Relaxed crystal structures

Fe11Ti5O24 (P1), relaxed in r2SCAN:
{"group": "P1", "cell": {"a": 7.433, "b": 7.544, "c": 8.742, "alpha": 66.3, "beta": 66.14, "gamma": 84.8}, "sites": [["Fe", "1a", 0, 0, 0], ["Fe", "1a", 0.0048, 0.5049, 0.9886], ["Fe", "1a", 0.0489, 0.0566, 0.2811], ["Fe", "1a", 0.2531, 0.7381, 0.4804], ["Fe", "1a", 0.2971, 0.7951, 0.7914], ["Fe", "1a", 0.511, 0.4881, -0.0149], ["Fe", "1a", 0.4896, 0.9848, -0.0073], ["Fe", "1a", 0.5549, 0.5639, 0.288], ["Fe", "1a", 0.7534, 0.2356, 0.489], ["Fe", "1a", 0.7423, 0.7351, 0.4998], ["Fe", "1a", 0.7959, 0.3149, 0.791], ["Ti", "1a", 0.0524, 0.554, 0.284], ["Ti", "1a", 0.2442, 0.2407, 0.4938], ["Ti", "1a", 0.3037, 0.306, 0.7867], ["Ti", "1a", 0.5586, 0.0526, 0.2833], ["Ti", "1a", 0.8116, 0.8058, 0.7856], ["O", "1a", -0.0088, 0.8103, 0.8831], ["O", "1a", 0.0639, 0.2484, 0.3913], ["O", "1a", 0.0814, 0.2318, 0.7255], ["O", "1a", 0.0796, 0.2382, 0.0357], ["O", "1a", 0.2267, 0.5734, 0.0529], ["O", "1a", 0.2405, 0.5671, 0.7253], ["O", "1a", 0.2424, 0.5411, 0.3835], ["O", "1a", 0.2978, 0.0015, 0.8906], ["O", "1a", 0.3254, 0.9891, 0.5368], ["O", "1a", 0.3271, 0.9702, 0.2369], ["O", "1a", 0.4671, 0.3244, 0.5452], ["O", "1a", 0.4816, 0.3077, 0.237], ["O", "1a", 0.4896, 0.2967, 0.8832], ["O", "1a", 0.5608, 0.7539, 0.3873], ["O", "1a", 0.5765, 0.719, 0.7436], ["O", "1a", 0.5763, 0.7282, 0.045], ["O", "1a", 0.7251, 0.0799, 0.0441], ["O", "1a", 0.7273, 0.059, 0.7368], ["O", "1a", 0.7418, 0.046, 0.3816], ["O", "1a", 0.8129, 0.5057, 0.8882], ["O", "1a", 0.8232, 0.4766, 0.5463], ["O", "1a", 0.8289, 0.4722, 0.2421], ["O", "1a", 0.9721, 0.8249, 0.5501], ["O", "1a", 0.9817, 0.8063, 0.2451]]}

Mn2Ti3O8 (C2/m), relaxed in r2SCAN:
{"group": "C2/m", "cell": {"a": 10.523, "b": 5.964, "c": 4.979, "beta": 111.33}, "sites": [["Mn", "4i", 0.2795, 0, 0.8436], ["Ti", "2a", 0, 0, 0], ["Ti", "4h", 0, 0.2666, 0.5], ["O", "4i", 0.1053, 0, 0.4153], ["O", "4i", 0.3949, 0, 0.5719], ["O", "8j", 0.1124, 0.2253, 0.904]]}

Mn2Ti3O8 (P4332), relaxed in r2SCAN:
{"group": "P4_332", "cell": {"a": 8.508}, "sites": [["Mn", "8c", -0.0007, -0.0007, -0.0007], ["Ti", "12d", 0.125, 0.37, 0.88], ["O", "8c", 0.3883, 0.3883, 0.3883], ["O", "24e", 0.0976, 0.1429, 0.3943]]}

MnTiO3 (R-3), relaxed in r2SCAN0:
{"group": "R-3", "cell": {"a": 5.107, "c": 14.225}, "sites": [["Mn", "6c", 0, 0, 0.1406], ["Ti", "6c", 0, 0, 0.3523], ["O", "18f", 0.014, 0.3788, 0.9231]]}
